Relaxed structures: Immm CsS(011) on P63/mmc BN(0001)

3 cells of CsS(011) on 16 of BN(0001), with [100] along [11-20]; the film is strained by +0.3% and −2.5% in the plane and +0.9% along its normal. The learned potential PET-MAD placed the film on the substrate, for up to three pairs of terminations. DFT then relaxed up to 6 Å on each side of the interface, with the rest of the substrate held and the rest of the film rigid, and the same atoms of each slab alone.

The interface (96 B, 24 Cs, 96 N and 24 S atoms), relaxed in r2SCAN+rVV10:
240
Lattice="-5.0046 0 0 -2.5023 -17.3364 0 0 0 53.76" pbc="T T F"
N -6.239 -16.614 7.049
N -3.737 -16.614 7.049
B -4.988 -15.892 7.049
B -2.486 -15.892 7.049
N -4.988 -14.447 7.049
N -2.486 -14.447 7.049
B -6.239 -13.725 7.049
B -3.737 -13.725 7.049
N -6.239 -12.28 7.049
N -3.737 -12.28 7.049
B -4.988 -11.557 7.049
B -2.486 -11.557 7.049
N -4.988 -10.113 7.049
N -2.486 -10.113 7.049
B -6.239 -9.39 7.049
B -3.737 -9.39 7.049
N -3.737 -7.946 7.049
N -1.235 -7.946 7.049
B -4.988 -7.223 7.049
B -2.486 -7.223 7.049
N -4.988 -5.778 7.049
N -2.486 -5.778 7.049
B -3.737 -5.056 7.049
B -1.234 -5.056 7.049
N -3.737 -3.611 7.049
N -1.235 -3.611 7.049
B -4.988 -2.889 7.049
B -2.486 -2.889 7.049
N -4.988 -1.444 7.049
N -2.486 -1.444 7.049
B -3.737 -0.722 7.049
B -1.234 -0.722 7.049
B -6.265 -16.623 10.372
B -3.763 -16.623 10.372
N -5.014 -15.901 10.372
N -2.512 -15.901 10.372
B -5.014 -14.456 10.372
B -2.512 -14.456 10.372
N -6.265 -13.734 10.372
N -3.763 -13.734 10.372
B -6.265 -12.289 10.372
B -3.763 -12.289 10.372
N -5.014 -11.567 10.372
N -2.512 -11.567 10.372
B -5.014 -10.122 10.372
B -2.512 -10.122 10.372
N -6.265 -9.4 10.372
N -3.763 -9.4 10.372
B -3.763 -7.955 10.372
B -1.261 -7.955 10.372
N -5.014 -7.233 10.372
N -2.512 -7.233 10.372
B -5.014 -5.788 10.372
B -2.512 -5.788 10.372
N -3.763 -5.066 10.372
N -1.261 -5.066 10.372
B -3.763 -3.621 10.372
B -1.261 -3.621 10.372
N -5.014 -2.898 10.372
N -2.512 -2.898 10.372
B -5.014 -1.454 10.372
B -2.512 -1.454 10.372
N -3.763 -0.731 10.372
N -1.261 -0.731 10.372
N -6.256 -16.614 13.741
N -3.753 -16.614 13.741
B -5.005 -15.892 13.741
B -2.502 -15.892 13.741
N -5.005 -14.447 13.741
N -2.502 -14.447 13.741
B -6.256 -13.725 13.741
B -3.753 -13.725 13.741
N -6.256 -12.28 13.741
N -3.753 -12.28 13.741
B -5.005 -11.558 13.741
B -2.502 -11.558 13.741
N -5.005 -10.113 13.741
N -2.502 -10.113 13.741
B -6.256 -9.39 13.741
B -3.753 -9.39 13.741
N -3.753 -7.946 13.741
N -1.251 -7.946 13.741
B -5.005 -7.223 13.741
B -2.502 -7.223 13.741
N -5.005 -5.779 13.741
N -2.502 -5.779 13.741
B -3.753 -5.056 13.741
B -1.251 -5.056 13.741
N -3.753 -3.612 13.741
N -1.251 -3.612 13.741
B -5.005 -2.889 13.741
B -2.502 -2.889 13.741
N -5.005 -1.445 13.741
N -2.502 -1.445 13.741
B -3.753 -0.722 13.741
B -1.251 -0.722 13.741
B -6.256 -16.614 16.976
B -3.753 -16.614 16.976
N -5.005 -15.892 16.976
N -2.502 -15.892 16.976
B -5.005 -14.447 16.976
B -2.502 -14.447 16.976
N -6.256 -13.725 16.976
N -3.753 -13.725 16.976
B -6.256 -12.28 16.976
B -3.753 -12.28 16.976
N -5.005 -11.558 16.976
N -2.502 -11.558 16.976
B -5.005 -10.113 16.976
B -2.502 -10.113 16.976
N -6.256 -9.39 16.976
N -3.753 -9.39 16.976
B -3.753 -7.946 16.976
B -1.251 -7.946 16.976
N -5.005 -7.223 16.976
N -2.502 -7.223 16.976
B -5.005 -5.779 16.976
B -2.502 -5.779 16.976
N -3.753 -5.056 16.976
N -1.251 -5.056 16.976
B -3.753 -3.612 16.976
B -1.251 -3.612 16.976
N -5.005 -2.889 16.976
N -2.502 -2.889 16.976
B -5.005 -1.445 16.976
B -2.502 -1.445 16.976
N -3.753 -0.722 16.976
N -1.251 -0.722 16.976
N -6.254 -16.61 20.327
N -3.751 -16.61 20.327
B -5.003 -15.888 20.326
B -2.5 -15.888 20.325
N -5.003 -14.443 20.319
N -2.5 -14.444 20.32
B -6.254 -13.721 20.318
B -3.752 -13.721 20.318
N -6.254 -12.276 20.313
N -3.752 -12.277 20.313
B -5.003 -11.554 20.312
B -2.501 -11.554 20.312
N -5.003 -10.109 20.311
N -2.501 -10.109 20.31
B -6.254 -9.387 20.314
B -3.752 -9.387 20.314
N -3.752 -7.942 20.317
N -1.25 -7.942 20.317
B -5.003 -7.22 20.32
B -2.501 -7.22 20.32
N -5.003 -5.775 20.324
N -2.5 -5.775 20.324
B -3.752 -5.053 20.326
B -1.249 -5.053 20.325
N -3.752 -3.608 20.327
N -1.249 -3.608 20.327
B -5.003 -2.886 20.329
B -2.5 -2.886 20.329
N -5.003 -1.441 20.329
N -2.5 -1.441 20.33
B -3.751 -0.719 20.329
B -1.249 -0.719 20.329
N -5.016 -15.891 23.636
B -6.269 -12.281 23.625
B -3.764 -12.281 23.624
N -5.016 -11.557 23.611
N -2.514 -11.557 23.635
B -5.017 -10.108 23.608
B -2.514 -10.109 23.639
N -6.267 -9.39 23.622
N -3.766 -9.39 23.623
B -2.514 -5.778 23.63
N -3.764 -5.056 23.648
N -1.264 -5.056 23.648
N -5.016 -2.887 23.648
B -6.265 -16.611 23.654
B -3.768 -16.611 23.655
N -2.514 -15.891 23.668
B -5.016 -14.447 23.663
B -2.514 -14.445 23.668
N -6.267 -13.723 23.654
N -3.765 -13.723 23.653
B -3.766 -7.947 23.655
B -1.262 -7.947 23.654
N -5.017 -7.222 23.666
N -2.514 -7.222 23.653
B -5.016 -5.778 23.654
B -3.767 -3.608 23.668
B -1.262 -3.608 23.667
N -2.514 -2.889 23.672
B -5.016 -1.447 23.662
B -2.514 -1.446 23.678
N -3.765 -0.721 23.676
N -1.263 -0.721 23.676
Cs -2.509 -17.141 26.99
Cs -4.995 -11.359 26.978
Cs -2.513 -5.603 26.977
S -5.011 -14.846 27.399
S -2.493 -9.073 27.393
S -5.016 -3.323 27.354
S -5.011 -16.148 29.067
S -2.493 -10.374 29.063
S -5.017 -4.583 29.056
Cs -2.508 -13.846 29.606
Cs -4.996 -8.07 29.602
Cs -2.513 -2.293 29.581
Cs -5.004 -16.064 32.553
Cs -2.502 -10.285 32.553
Cs -5.004 -4.506 32.553
S -2.502 -13.753 33.106
S -5.004 -7.974 33.106
S -2.502 -2.195 33.106
S -2.502 -15.096 34.729
S -5.004 -9.317 34.729
S -2.502 -3.538 34.729
Cs -5.004 -12.784 35.282
Cs -2.502 -7.005 35.282
Cs -5.004 -1.227 35.282
Cs -2.502 -14.966 38.259
Cs -5.004 -9.188 38.259
Cs -2.502 -3.409 38.259
S -5.004 -12.655 38.813
S -2.502 -6.876 38.813
S -5.004 -1.097 38.813
S -5.004 -13.998 40.435
S -2.502 -8.219 40.435
S -5.004 -2.44 40.435
Cs -2.502 -11.686 40.988
Cs -5.004 -5.908 40.988
Cs -2.502 -0.129 40.988
Cs -5.011 -13.864 43.959
Cs -2.509 -8.085 43.959
Cs -5.011 -2.306 43.959
S -5.012 -17.33 44.495
S -2.51 -11.552 44.495
S -5.012 -5.773 44.495
S -2.51 -12.89 46.137
S -5.012 -7.111 46.137
S -2.51 -1.332 46.137
Cs -2.506 -16.39 46.677
Cs -5.008 -10.611 46.677
Cs -2.506 -4.833 46.677

The strained slab of Immm CsS(011) alone (24 Cs and 24 S atoms), relaxed in r2SCAN+rVV10:
48
Lattice="-5.0046 0 0 -2.5023 -17.3364 0 0 0 33.6" pbc="T T F"
Cs -2.516 -17.053 6.906
Cs -5.019 -11.275 6.905
Cs -2.524 -5.495 6.906
S -5.018 -14.774 7.437
S -2.517 -8.996 7.436
S -5.025 -3.217 7.438
S -5.018 -16.135 9.058
S -2.517 -10.357 9.057
S -5.026 -4.577 9.059
Cs -2.515 -13.817 9.632
Cs -5.018 -8.04 9.631
Cs -2.521 -2.258 9.632
Cs -5.003 -16.005 12.585
Cs -2.501 -10.226 12.585
Cs -5.003 -4.447 12.585
S -2.501 -13.694 13.138
S -5.003 -7.915 13.138
S -2.501 -2.136 13.138
S -2.501 -15.037 14.761
S -5.003 -9.258 14.761
S -2.501 -3.479 14.761
Cs -5.003 -12.725 15.314
Cs -2.501 -6.946 15.314
Cs -5.003 -1.167 15.314
Cs -2.501 -14.907 18.291
Cs -5.003 -9.128 18.291
Cs -2.501 -3.35 18.291
S -5.003 -12.596 18.845
S -2.501 -6.817 18.845
S -5.003 -1.038 18.845
S -5.003 -13.939 20.467
S -2.501 -8.16 20.467
S -5.003 -2.381 20.467
Cs -2.501 -11.627 21.02
Cs -5.003 -5.848 21.02
Cs -2.501 -0.07 21.02
Cs -5.01 -13.805 23.991
Cs -2.508 -8.026 23.991
Cs -5.01 -2.247 23.991
S -5.011 -17.271 24.527
S -2.509 -11.493 24.527
S -5.011 -5.714 24.527
S -2.509 -12.831 26.169
S -5.011 -7.052 26.169
S -2.509 -1.273 26.169
Cs -2.505 -16.331 26.709
Cs -5.008 -10.552 26.709
Cs -2.505 -4.774 26.709
